Relaxed structures from a DFT study of these cases:
- (cyclopentadienyl)tris(dimethylamido)hafnium adsorbed on a full inhibitor layer of pyrrole (bound by pyrrole + OH* → C4H4N* + H2O; 3.3 per nm²) on amorphous HfO2 with 6.7 OH per nm²
- the reaction [C4H4N]* + HfCp(NMe2)3 → NMe2* + [C4H4N]Hf(C5H5)(NMe2)2 (HfCp(NMe2)3 = (cyclopentadienyl)tris(dimethylamido)hafnium) at a full inhibitor layer of pyrrole (bound by pyrrole + OH* → C4H4N* + H2O; 3.3 per nm²) on amorphous HfO2 with 6.7 OH per nm²
- the reaction O-H* + HfCp(NMe2)3 → O-Hf(C5H5)(NMe2)2* + HNMe2 (HfCp(NMe2)3 = (cyclopentadienyl)tris(dimethylamido)hafnium) at a full inhibitor layer of pyrrole (bound by pyrrole + OH* → C4H4N* + H2O; 3.3 per nm²) on amorphous HfO2 with 6.7 OH per nm²
- (cyclopentadienyl)tris(dimethylamido)hafnium adsorbed on a full inhibitor layer of pyrrole (bound by pyrrole + OH* → C4H4N* + H2O; 3.3 per nm²), less one molecule per cell, on amorphous HfO2 with 6.7 OH per nm²
- the reaction [C4H4N]* + HfCp(NMe2)3 → NMe2* + [C4H4N]Hf(C5H5)(NMe2)2 (HfCp(NMe2)3 = (cyclopentadienyl)tris(dimethylamido)hafnium) at a full inhibitor layer of pyrrole (bound by pyrrole + OH* → C4H4N* + H2O; 3.3 per nm²), less one molecule per cell, on amorphous HfO2 with 6.7 OH per nm²
- the reaction O-H* + HfCp(NMe2)3 → O-Hf(C5H5)(NMe2)2* + HNMe2 (HfCp(NMe2)3 = (cyclopentadienyl)tris(dimethylamido)hafnium) at a full inhibitor layer of pyrrole (bound by pyrrole + OH* → C4H4N* + H2O; 3.3 per nm²), less one molecule per cell, on amorphous HfO2 with 6.7 OH per nm²

They can include metastable forms and reference structures, such as a clean host or a free molecule. Learned potentials proposed many of the starting structures, and made any amorphous part.

A slab (C27H49Hf29N7O59), relaxed in r2SCAN+rVV10 with the first 49 atoms held:
171
Lattice="11.0452 0 0 -0.3012 10.8186 0 0 0 32.5" pbc="T T F"
H 3.936 6.808 6
O 4.147 7.473 6.655
H 0.503 1.544 7.021
H 2.618 3.776 7.005
O 1.034 0.885 7.479
O 1.971 3.436 7.627
H 6.892 8.544 7.691
O 1.544 9.102 7.869
O 9.528 8.735 8.066
Hf 3.057 7.979 8.209
H 4.377 10.627 8.22
O 2.018 6.307 8.3
O 4.565 9.685 8.312
O 6.901 8.257 8.61
Hf -0.088 9.996 8.559
O 10.165 4.413 8.75
Hf 2.333 1.742 8.914
O 4.261 1.958 8.916
Hf 1.026 4.792 8.981
H 6.879 6.044 8.958
O 9.872 0.572 9.287
O 6.962 5.309 9.578
O 7.571 2.533 9.751
Hf 8.725 8.243 9.782
O 1.72 0.124 9.932
Hf 5.617 9.168 10.042
O 1.548 3.061 10.13
Hf 8.717 4.309 10.109
O 3.958 7.954 10.117
Hf 5.618 2.347 10.356
O 9.403 6.454 10.389
O 10.53 9.066 10.431
O 5.564 0.263 10.567
Hf 8.797 1.012 10.78
O 7.66 9.826 10.836
O 0.983 5.385 10.872
O 5.046 4.194 10.951
O 6.887 7.56 10.973
O 9.74 2.813 11.216
Hf 6.206 5.764 11.69
O 1.466 8.172 11.661
Hf 0.733 10.249 11.7
Hf -0.152 6.857 11.828
Hf 0.517 3.438 11.92
O 7.726 4.499 11.956
O 4.279 2.079 12.061
O 6.846 1.814 12.203
Hf 3.387 7.977 12.179
O 5.192 9.052 12.168
O 9.996 0.184 12.24
O 1.025 1.504 12.345
O 4.188 6.153 12.377
O 10.27 5.047 12.596
O 2.831 10.193 12.595
Hf 5.111 0.294 12.687
Hf 4.031 3.97 12.775
O 9.394 8.119 12.801
Hf 7.358 8.696 12.757
O 2.043 4.135 13.149
O 6.789 6.857 13.416
Hf 7.417 3.174 13.576
O 5.786 4.335 13.596
O 6.639 10.429 13.557
O 0.459 9.912 13.719
O 0.391 6.854 13.912
Hf 10.793 1.078 13.974
O -0.045 3.165 14.189
O 8.861 1.779 14.266
O 2.995 8.097 14.27
O 3.8 2.823 14.524
Hf 10.252 5.145 14.583
O 4.421 0.198 14.701
Hf 10.13 8.595 14.744
O 8.265 4.729 14.824
Hf 2.229 10.096 14.788
O 7.883 8.683 14.928
H 4.906 6.631 14.979
O 1.561 1.251 15.056
O 6.548 1.883 15.122
Hf 1.887 3.367 15.067
Hf 7.937 0.204 15.163
O 3.211 5.248 15.32
Hf 7.471 6.606 15.323
O 9.619 10.52 15.315
Hf 1.858 6.855 15.413
O 9.514 6.823 15.609
O 0.768 5.008 15.848
O 5.416 6.52 15.796
O 0.904 8.623 15.842
Hf 4.739 1.846 15.917
O 3.069 3.111 16.875
O 5.542 3.613 16.926
H 6.493 3.788 16.941
N 2.652 10.566 16.965
Hf 4.192 5.181 17.056
N 7.436 0.053 17.235
O 2.905 6.899 17.253
H 4.776 10.449 17.336
H 0.926 0.043 17.49
N 7.272 6.025 17.459
H 7.093 8.747 17.489
C 4.153 0.155 17.568
H 8.959 4.747 17.638
H 2.746 2.801 17.738
C 1.96 0.183 17.773
H 7.506 2.12 17.823
C 7.061 9.709 17.975
C 7.403 1.095 18.146
C 8.074 5.146 18.114
H 2.617 7.321 18.068
H 0.266 7.184 18.228
H 5.616 7.209 18.182
C 6.22 6.319 18.336
H 10.38 8.652 18.487
H 1.311 5.373 18.643
H 1.088 8.711 18.656
C 3.859 0.812 18.772
C 2.465 0.846 18.892
C 0.212 8.091 18.858
N 3.332 4.743 19.016
C 1.981 4.841 19.302
C 6.97 10.002 19.317
C 7.307 0.596 19.427
C 7.596 4.889 19.395
H 3.374 9.011 19.445
H 4.593 1.19 19.466
C 6.448 5.673 19.552
H 1.891 1.294 19.689
H 10.187 5.916 19.903
H 4.93 3.738 20.023
C 3.882 3.992 20.034
H 8.051 4.235 20.124
H 9.088 7.288 20.052
H 6.882 9.286 20.121
H 7.274 1.178 20.335
N 0.089 7.768 20.256
H 5.84 5.78 20.436
C 10.024 6.86 20.446
C 1.694 4.191 20.483
C 3.4 8.782 20.502
H 9.846 10.045 20.53
H 10.676 0.921 20.594
H 3.36 6.548 20.583
C 2.918 3.654 20.957
H 0.724 4.13 20.954
C 3.417 7.495 21.098
C 10.496 0.014 21.197
H 3.453 10.816 21.408
H 9.878 6.632 21.502
C 3.465 9.745 21.538
Hf 1.197 8.576 21.772
H 9.676 0.257 21.89
H 3.079 3.088 21.862
N 0.344 10.425 21.914
H 1.312 1.596 22.19
C 3.484 7.669 22.498
C 1.103 0.682 22.767
C 3.517 9.058 22.77
H 1.301 5.806 22.885
H 3.5 6.878 23.232
H 2.012 0.406 23.305
N 0.372 7.634 23.375
H 0.343 0.947 23.519
H 10.81 5.645 23.74
C 0.682 6.25 23.67
H 3.562 9.508 23.751
H 10.305 9.236 24.137
H 9.592 7.641 24.438
C 10.539 8.199 24.377
H 1.216 6.14 24.628
H -0.052 8.17 25.38

A slab (C27H49Hf29N7O59), relaxed in r2SCAN+rVV10 with the first 49 atoms held:
171
Lattice="11.0452 0 0 -0.3012 10.8186 0 0 0 32.5" pbc="T T F"
H 3.936 6.808 6
O 4.147 7.473 6.655
H 0.503 1.544 7.021
H 2.618 3.776 7.005
O 1.034 0.885 7.479
O 1.971 3.436 7.627
H 6.892 8.544 7.691
O 1.544 9.102 7.869
O 9.528 8.735 8.066
Hf 3.057 7.979 8.209
H 4.377 10.627 8.22
O 2.018 6.307 8.3
O 4.565 9.685 8.312
O 6.901 8.257 8.61
Hf -0.088 9.996 8.559
O 10.165 4.413 8.75
Hf 2.333 1.742 8.914
O 4.261 1.958 8.916
Hf 1.026 4.792 8.981
H 6.879 6.044 8.958
O 9.872 0.572 9.287
O 6.962 5.309 9.578
O 7.571 2.533 9.751
Hf 8.725 8.243 9.782
O 1.72 0.124 9.932
Hf 5.617 9.168 10.042
O 1.548 3.061 10.13
Hf 8.717 4.309 10.109
O 3.958 7.954 10.117
Hf 5.618 2.347 10.356
O 9.403 6.454 10.389
O 10.53 9.066 10.431
O 5.564 0.263 10.567
Hf 8.797 1.012 10.78
O 7.66 9.826 10.836
O 0.983 5.385 10.872
O 5.046 4.194 10.951
O 6.887 7.56 10.973
O 9.74 2.813 11.216
Hf 6.206 5.764 11.69
O 1.466 8.172 11.661
Hf 0.733 10.249 11.7
Hf -0.152 6.857 11.828
Hf 0.517 3.438 11.92
O 7.726 4.499 11.956
O 4.279 2.079 12.061
O 6.846 1.814 12.203
Hf 3.387 7.977 12.179
O 5.192 9.052 12.168
O 9.995 0.185 12.244
O 1.026 1.502 12.346
O 4.189 6.154 12.384
O 10.266 5.046 12.598
O 2.833 10.194 12.597
Hf 5.107 0.294 12.691
Hf 4.031 3.968 12.773
O 9.395 8.121 12.8
Hf 7.358 8.698 12.756
O 2.044 4.136 13.148
O 6.791 6.862 13.414
Hf 7.417 3.173 13.574
O 5.786 4.338 13.592
O 6.636 10.431 13.559
O 0.461 9.911 13.722
O 0.385 6.849 13.911
Hf 10.797 1.077 13.977
O -0.043 3.164 14.185
O 8.864 1.782 14.267
O 2.986 8.098 14.268
O 3.801 2.822 14.522
Hf 10.245 5.14 14.585
O 4.419 0.199 14.711
Hf 10.129 8.595 14.742
O 8.256 4.727 14.845
Hf 2.231 10.091 14.793
H 4.929 6.504 14.912
O 7.885 8.686 14.926
O 1.565 1.25 15.061
O 6.546 1.893 15.109
Hf 1.889 3.367 15.064
Hf 7.937 0.211 15.16
O 3.202 5.243 15.317
Hf 7.472 6.618 15.325
O 9.619 10.521 15.319
Hf 1.856 6.847 15.403
O 9.516 6.822 15.612
O 0.761 5.002 15.85
O 5.414 6.468 15.752
O 0.897 8.612 15.845
Hf 4.741 1.85 15.921
H 6.511 3.814 16.798
O 3.081 3.116 16.872
O 5.569 3.636 16.9
N 2.637 10.525 16.978
Hf 4.198 5.185 17.053
N 7.392 0.088 17.221
O 2.872 6.88 17.254
H 6.969 8.784 17.44
H 4.746 10.517 17.421
H 0.588 10.699 17.449
N 7.241 6.213 17.49
C 4.099 0.206 17.595
H 2.753 2.81 17.734
C 1.905 0.088 17.755
H 7.475 2.144 17.837
H 9.11 5.289 17.871
C 6.924 9.738 17.937
H 5.435 7.254 18.046
H 2.625 7.367 18.046
C 7.311 1.121 18.138
C 8.159 5.605 18.279
C 6.118 6.447 18.304
H 0.433 8.481 18.401
H 1.325 5.099 18.544
C 3.732 0.855 18.789
C 2.338 0.804 18.874
N 3.383 4.708 19.02
H 10.257 7.514 19.243
C 2.019 4.688 19.262
C 6.722 10.02 19.268
C 7.09 0.61 19.399
C 0.197 7.996 19.362
H 10.243 10.445 19.353
H 4.416 1.3 19.493
H 0.918 7.191 19.539
H 3.268 9.053 19.461
H 1.713 1.232 19.643
C 7.693 5.47 19.584
C 6.418 6.043 19.607
H 5.044 3.953 20.129
C 3.974 4.085 20.095
H 6.538 9.3 20.05
H 6.998 1.185 20.308
H 9.187 9.42 20.317
C 10.173 9.904 20.311
H 8.228 5.025 20.409
C 1.764 4.092 20.48
H 5.769 6.174 20.46
H 3.083 6.53 20.454
C 3.444 8.736 20.48
N 0.191 8.932 20.466
H 0.792 3.958 20.931
C 3.019 3.709 21.015
C 3.35 7.424 20.996
H 10.199 10.636 21.12
C 3.79 9.601 21.547
H 3.946 10.666 21.473
H 9.93 7.014 21.733
H 2.261 0.886 21.948
H 3.204 3.223 21.961
Hf 1.433 8.731 22.065
H 10.509 5.488 22.436
C 3.642 7.477 22.381
C 10.326 6.555 22.64
C 3.919 8.82 22.721
H 0.853 1.565 22.764
C 1.7 0.87 22.885
H 3.645 6.629 23.048
N 0.489 7.229 23.069
N 0.94 10.353 23.199
H 9.546 6.604 23.415
H 2.347 1.285 23.674
H 4.167 9.194 23.703
H 1.313 5.57 24.104
H 10.608 0.186 24.303
C 1.013 6.617 24.272
C 0.144 10.354 24.409
H 1.884 7.161 24.646
H -0.204 9.347 24.639
H 0.261 6.615 25.076
H 0.716 10.73 25.271

A slab (C16H26Hf28N4O59), relaxed in r2SCAN+rVV10 with the first 49 atoms held:
133
Lattice="11.0452 0 0 -0.3012 10.8186 0 0 0 30" pbc="T T F"
H 3.936 6.808 6
O 4.147 7.473 6.655
H 0.503 1.544 7.021
H 2.618 3.776 7.005
O 1.034 0.885 7.479
O 1.971 3.436 7.627
H 6.892 8.544 7.691
O 1.544 9.102 7.87
O 9.528 8.735 8.066
Hf 3.057 7.979 8.209
H 4.377 10.627 8.22
O 2.018 6.307 8.3
O 4.565 9.685 8.312
O 6.901 8.257 8.61
Hf -0.088 9.996 8.559
O 10.165 4.413 8.75
Hf 2.333 1.742 8.914
O 4.261 1.958 8.916
Hf 1.026 4.792 8.981
H 6.879 6.044 8.958
O 9.872 0.572 9.287
O 6.962 5.309 9.578
O 7.571 2.533 9.751
Hf 8.725 8.243 9.782
O 1.72 0.124 9.932
Hf 5.617 9.168 10.042
O 1.548 3.061 10.13
Hf 8.717 4.309 10.109
O 3.958 7.954 10.117
Hf 5.618 2.347 10.356
O 9.403 6.454 10.389
O 10.53 9.066 10.431
O 5.564 0.263 10.567
Hf 8.797 1.012 10.78
O 7.66 9.826 10.836
O 0.983 5.385 10.872
O 5.046 4.194 10.951
O 6.887 7.56 10.973
O 9.74 2.813 11.216
Hf 6.206 5.764 11.69
O 1.466 8.172 11.661
Hf 0.733 10.249 11.7
Hf -0.152 6.857 11.828
Hf 0.517 3.438 11.92
O 7.726 4.499 11.956
O 4.279 2.079 12.061
O 6.846 1.814 12.203
Hf 3.387 7.977 12.179
O 5.192 9.052 12.168
O 9.999 0.187 12.241
O 1.029 1.505 12.352
O 4.186 6.15 12.381
O 10.27 5.041 12.596
O 2.834 10.194 12.59
Hf 5.112 0.295 12.686
Hf 4.028 3.966 12.777
O 9.391 8.121 12.795
Hf 7.358 8.698 12.755
O 2.042 4.13 13.163
O 6.792 6.86 13.413
Hf 7.416 3.175 13.576
O 5.784 4.333 13.594
O 6.637 10.43 13.558
O 0.462 9.912 13.72
O 0.387 6.852 13.901
Hf 10.801 1.079 13.98
O -0.04 3.162 14.203
O 8.863 1.78 14.259
O 2.986 8.1 14.257
O 3.798 2.831 14.543
Hf 10.251 5.141 14.583
O 4.417 0.216 14.695
Hf 10.131 8.596 14.738
O 8.262 4.729 14.83
Hf 2.236 10.097 14.78
H 4.926 6.593 14.949
O 7.884 8.687 14.927
O 1.569 1.245 15.079
O 6.547 1.89 15.124
Hf 1.889 3.37 15.092
Hf 7.942 0.209 15.159
O 3.198 5.241 15.344
Hf 7.479 6.619 15.32
O 9.62 10.52 15.311
Hf 1.856 6.857 15.401
O 9.519 6.823 15.602
O 5.428 6.507 15.773
O 0.888 8.608 15.844
Hf 4.742 1.85 15.929
O 0.763 5.015 15.851
O 3.078 3.097 16.922
O 5.551 3.643 16.909
H 6.499 3.82 16.861
N 2.7 10.449 16.951
Hf 4.204 5.216 17.063
N 7.458 0.091 17.237
O 2.957 6.989 17.188
H 4.833 10.432 17.248
C 4.195 0.08 17.535
N 7.295 6.134 17.479
H 7.188 8.797 17.593
H 0.682 10.563 17.57
H 7.52 2.184 17.721
H 9.08 5.007 17.714
H 2.771 2.809 17.798
C 1.714 10.755 17.824
H 2.813 7.603 17.913
C 7.168 9.782 18.032
C 7.462 1.175 18.098
C 8.153 5.335 18.164
H 5.552 7.201 18.157
C 6.198 6.343 18.324
C 3.909 0.616 18.802
H 1.422 5.867 18.821
C 2.523 0.551 18.968
N 3.338 4.919 19.017
C 7.469 0.737 19.404
C 7.662 5.042 19.433
C 2.02 5.152 19.364
C 7.164 10.139 19.361
H 4.645 0.981 19.501
C 6.439 5.714 19.547
H 1.949 0.915 19.806
H 4.808 3.574 19.806
C 3.794 3.939 19.879
H 8.143 4.424 20.174
H 7.165 9.46 20.2
H 7.483 1.363 20.283
C 1.659 4.352 20.425
H 5.787 5.744 20.405
C 2.797 3.576 20.757
H 0.699 4.346 20.918
H 2.884 2.853 21.554

A slab (C27H49Hf29N7O59), relaxed in r2SCAN+rVV10 with the first 49 atoms held:
171
Lattice="11.0452 0 0 -0.3012 10.8186 0 0 0 32.5" pbc="T T F"
H 3.936 6.808 6
O 4.147 7.473 6.655
H 0.503 1.544 7.021
H 2.618 3.776 7.005
O 1.034 0.885 7.479
O 1.971 3.436 7.627
H 6.892 8.544 7.691
O 1.544 9.102 7.869
O 9.528 8.735 8.066
Hf 3.057 7.979 8.209
H 4.377 10.627 8.22
O 2.018 6.307 8.3
O 4.565 9.685 8.312
O 6.901 8.257 8.61
Hf -0.088 9.996 8.559
O 10.165 4.413 8.75
Hf 2.333 1.742 8.914
O 4.261 1.958 8.916
Hf 1.026 4.792 8.981
H 6.879 6.044 8.958
O 9.872 0.572 9.287
O 6.962 5.309 9.578
O 7.571 2.533 9.751
Hf 8.725 8.243 9.782
O 1.72 0.124 9.932
Hf 5.617 9.168 10.042
O 1.548 3.061 10.13
Hf 8.717 4.309 10.109
O 3.958 7.954 10.117
Hf 5.618 2.347 10.356
O 9.403 6.454 10.389
O 10.53 9.066 10.431
O 5.564 0.263 10.567
Hf 8.797 1.012 10.78
O 7.66 9.826 10.836
O 0.983 5.385 10.872
O 5.046 4.194 10.951
O 6.887 7.56 10.973
O 9.74 2.813 11.216
Hf 6.206 5.764 11.69
O 1.466 8.172 11.661
Hf 0.733 10.249 11.7
Hf -0.152 6.857 11.828
Hf 0.517 3.438 11.92
O 7.726 4.499 11.956
O 4.279 2.079 12.061
O 6.846 1.814 12.203
Hf 3.387 7.977 12.179
O 5.192 9.052 12.168
O 10.014 0.168 12.203
O 1.034 1.505 12.355
O 4.153 6.137 12.372
O 10.293 5.04 12.611
O 2.848 10.178 12.601
Hf 5.134 0.308 12.686
Hf 4.002 3.975 12.732
O 9.362 8.114 12.766
Hf 7.327 8.677 12.795
O 2.029 4.108 13.172
O 6.761 6.841 13.443
Hf 7.414 3.206 13.585
O 5.769 4.339 13.57
O 6.581 10.41 13.647
O 0.462 9.878 13.699
Hf 10.74 1.044 13.932
O 0.403 6.896 13.888
O 8.82 1.752 14.195
O -0.083 3.125 14.232
O 3.027 8.11 14.306
O 4.338 0.469 14.626
O 3.785 3.137 14.642
Hf 10.356 5.158 14.583
O 8.343 4.721 14.713
Hf 10.103 8.582 14.695
Hf 2.268 10.163 14.731
O 7.899 8.638 14.929
O 1.504 1.145 15.034
Hf 1.828 3.186 15.097
Hf 7.925 0.26 15.206
O 9.585 10.516 15.241
O 6.58 1.964 15.264
Hf 7.525 6.543 15.344
Hf 1.858 7.022 15.538
O 9.572 6.804 15.565
O 1.077 5.033 15.677
H 4.945 7.13 15.685
O 0.842 8.654 15.886
Hf 4.722 2.039 15.996
O 5.611 6.642 16.189
O 2.846 2.697 16.842
N 2.888 10.331 16.881
H 6.326 3.989 17.035
O 3.08 6.618 17
O 5.383 3.769 17.129
H 5.031 10.525 17.061
C 4.367 0.092 17.389
N 7.824 0.154 17.351
H 8.964 3.884 17.355
N 7.723 5.631 17.367
H 8.58 9.114 17.532
H 2.505 2.541 17.734
H 0.924 10.212 17.651
C 8.804 4.873 17.768
C 1.945 10.515 17.829
H 7.27 2.171 17.856
Hf 4.52 5.604 17.905
C 8.41 10.094 17.948
H 7.057 7.578 17.966
C 7.886 1.32 18.101
H 1.212 4.962 18.073
C 7.827 6.824 18.061
C 4.108 0.593 18.679
C 9.541 5.547 18.72
C 2.76 0.36 18.943
C 1.689 4.412 18.866
C 8.93 6.806 18.893
N 3.056 4.474 19.026
C 9.014 10.684 19.034
C 8.781 1.174 19.137
H 10.415 5.196 19.24
H 5.021 8.769 19.205
H 4.826 1.076 19.325
H 6.187 10.119 19.348
H 6.792 4.441 19.466
O 5.243 6.38 19.459
H 9.264 7.597 19.55
H 9.752 10.231 19.679
H 2.203 0.669 19.811
C 1.138 3.58 19.822
H 9.01 1.916 19.885
H 0.093 3.338 19.941
C 5.596 9.382 19.896
H 6.318 2.862 20.145
C 3.359 3.674 20.107
H 7.162 8.131 20.104
C 6.779 3.841 20.375
H 4.367 3.631 20.489
C 2.211 3.12 20.625
H 7.832 3.627 20.628
H 4.906 9.909 20.554
H 2.444 6.13 20.735
N 6.462 8.534 20.728
H 3.12 8.693 21.062
H 7.529 10.304 21.201
N 6.12 4.532 21.446
H 2.149 2.472 21.488
Hf 5.501 6.514 21.547
C 2.96 6.547 21.586
H 8.342 5.678 21.714
C 7.178 9.393 21.692
C 3.323 7.896 21.761
H 8.02 8.852 22.114
H 5.561 2.793 22.513
H 6.502 9.662 22.503
C 6.155 3.716 22.64
H 9.105 6.993 22.62
C 3.417 5.821 22.711
C 8.333 6.204 22.67
H 7.181 3.401 22.887
H 3.293 4.76 22.863
N 7.022 6.747 22.975
C 4.014 8.011 22.991
H 8.671 5.5 23.447
H 4.419 8.92 23.411
H 5.762 4.255 23.503
C 4.059 6.727 23.586
C 7.104 7.424 24.248
H 7.908 8.179 24.267
H 4.518 6.475 24.528
H 6.178 7.936 24.505
H 7.335 6.717 25.063

A slab (C27H49Hf29N7O59), relaxed in r2SCAN+rVV10 with the first 49 atoms held:
171
Lattice="11.0452 0 0 -0.3012 10.8186 0 0 0 32.5" pbc="T T F"
H 3.936 6.808 6
O 4.147 7.473 6.655
H 0.503 1.544 7.021
H 2.618 3.776 7.005
O 1.034 0.885 7.479
O 1.971 3.436 7.627
H 6.892 8.544 7.691
O 1.544 9.102 7.869
O 9.528 8.735 8.066
Hf 3.057 7.979 8.209
H 4.377 10.627 8.22
O 2.018 6.307 8.3
O 4.565 9.685 8.312
O 6.901 8.257 8.61
Hf -0.088 9.996 8.559
O 10.165 4.413 8.75
Hf 2.333 1.742 8.914
O 4.261 1.958 8.916
Hf 1.026 4.792 8.981
H 6.879 6.044 8.958
O 9.872 0.572 9.287
O 6.962 5.309 9.578
O 7.571 2.533 9.751
Hf 8.725 8.243 9.782
O 1.72 0.124 9.932
Hf 5.617 9.168 10.042
O 1.548 3.061 10.13
Hf 8.717 4.309 10.109
O 3.958 7.954 10.117
Hf 5.618 2.347 10.356
O 9.403 6.454 10.389
O 10.53 9.066 10.431
O 5.564 0.263 10.567
Hf 8.797 1.012 10.78
O 7.66 9.826 10.836
O 0.983 5.385 10.872
O 5.046 4.194 10.951
O 6.887 7.56 10.973
O 9.74 2.813 11.216
Hf 6.206 5.764 11.69
O 1.466 8.172 11.661
Hf 0.733 10.249 11.7
Hf -0.152 6.857 11.828
Hf 0.517 3.438 11.92
O 7.726 4.499 11.956
O 4.279 2.079 12.061
O 6.846 1.814 12.203
Hf 3.387 7.977 12.179
O 5.192 9.052 12.168
O 9.998 0.191 12.245
O 1.03 1.507 12.359
O 4.182 6.147 12.37
O 10.272 5.037 12.59
O 2.83 10.193 12.592
Hf 5.109 0.295 12.685
Hf 4.027 3.971 12.778
O 9.389 8.118 12.792
Hf 7.358 8.698 12.753
O 2.042 4.138 13.17
O 6.779 6.863 13.415
Hf 7.412 3.176 13.578
O 5.781 4.334 13.603
O 6.637 10.431 13.556
O 0.459 9.913 13.717
O 0.387 6.852 13.895
Hf 10.803 1.084 13.987
O -0.034 3.165 14.216
O 8.863 1.786 14.267
O 3.004 8.094 14.259
O 3.797 2.832 14.546
Hf 10.255 5.144 14.575
O 4.41 0.21 14.695
Hf 10.134 8.596 14.735
O 8.267 4.74 14.791
Hf 2.229 10.093 14.777
O 7.885 8.686 14.92
O 1.571 1.235 15.094
O 6.542 1.879 15.14
Hf 1.895 3.382 15.107
H 4.897 6.914 15.133
Hf 7.94 0.208 15.154
Hf 7.483 6.616 15.308
O 9.619 10.521 15.312
O 3.194 5.231 15.385
Hf 1.869 6.837 15.398
O 9.516 6.826 15.598
O 0.889 8.603 15.835
Hf 4.726 1.845 15.931
O 0.757 5.025 15.861
O 5.454 6.65 15.883
O 3.049 3.062 16.938
O 5.522 3.618 16.918
H 6.481 3.749 16.966
N 2.718 10.386 16.962
Hf 4.257 5.257 17.102
O 2.997 7.087 17.139
N 7.455 0.015 17.231
H 4.858 10.411 17.184
H 9.017 4.562 17.359
N 7.392 5.939 17.431
C 4.22 0.019 17.527
H 7.114 8.712 17.495
H 3.048 7.956 17.552
H 0.717 10.427 17.646
H 7.558 2.085 17.798
H 0.147 2.588 17.764
H 2.629 2.779 17.764
C 8.179 4.943 17.921
C 1.753 10.631 17.878
C 7.107 9.677 17.977
C 7.455 1.063 18.132
H 5.795 7.053 18.347
C 6.407 6.156 18.385
H 0.492 5.154 18.527
C 3.966 0.482 18.827
C 0.031 2.999 18.76
H 0.357 7.43 18.8
C 2.588 0.381 19.035
N 3.541 5.087 19.027
C 0.193 4.315 19.135
H 4.221 3.093 19.188
C 7.743 4.529 19.176
C 7.063 9.981 19.319
C 7.406 0.575 19.42
H 2.98 7.077 19.437
H 4.723 0.821 19.518
C 6.627 5.321 19.48
H 8.844 7.003 19.481
C -0.114 7.745 19.72
C 3.687 3.846 19.767
H 8.2 3.752 19.771
H 2.027 0.697 19.901
C 10.68 2.282 19.921
C 3.136 6.123 19.937
H 10.439 1.231 19.986
H 2.709 3.435 20.065
C 9.577 7.53 20.075
H 7.017 9.27 20.128
H 7.419 1.168 20.322
H 6.031 5.295 20.378
H 2.2 5.857 20.446
N -0.084 4.463 20.477
H 4.268 3.998 20.691
H 3.882 6.276 20.737
C 0.507 8.456 20.769
H 1.542 8.763 20.797
C 10.621 3.2 20.943
C 9.363 8.109 21.348
H 8.106 5.33 21.695
Hf 10.863 6.198 21.757
C 10.587 8.678 21.78
H 8.434 8.111 21.899
H 10.339 3.059 21.976
H 10.75 9.185 22.72
H 2.988 4.871 22.78
C 8.249 5.146 22.763
H 8.011 4.087 22.943
H 1.339 4.249 22.873
N 1.484 6.362 22.889
H 3.362 7.329 22.889
H 1.961 8.387 23.141
C 2.001 5.045 23.233
N 9.604 5.463 23.165
H 7.509 5.75 23.312
C 2.368 7.401 23.357
H 2.101 4.924 24.321
H 2.52 7.328 24.444
C 9.789 5.287 24.588
H 9.61 4.242 24.885
H 10.804 5.558 24.877
H 9.091 5.909 25.168
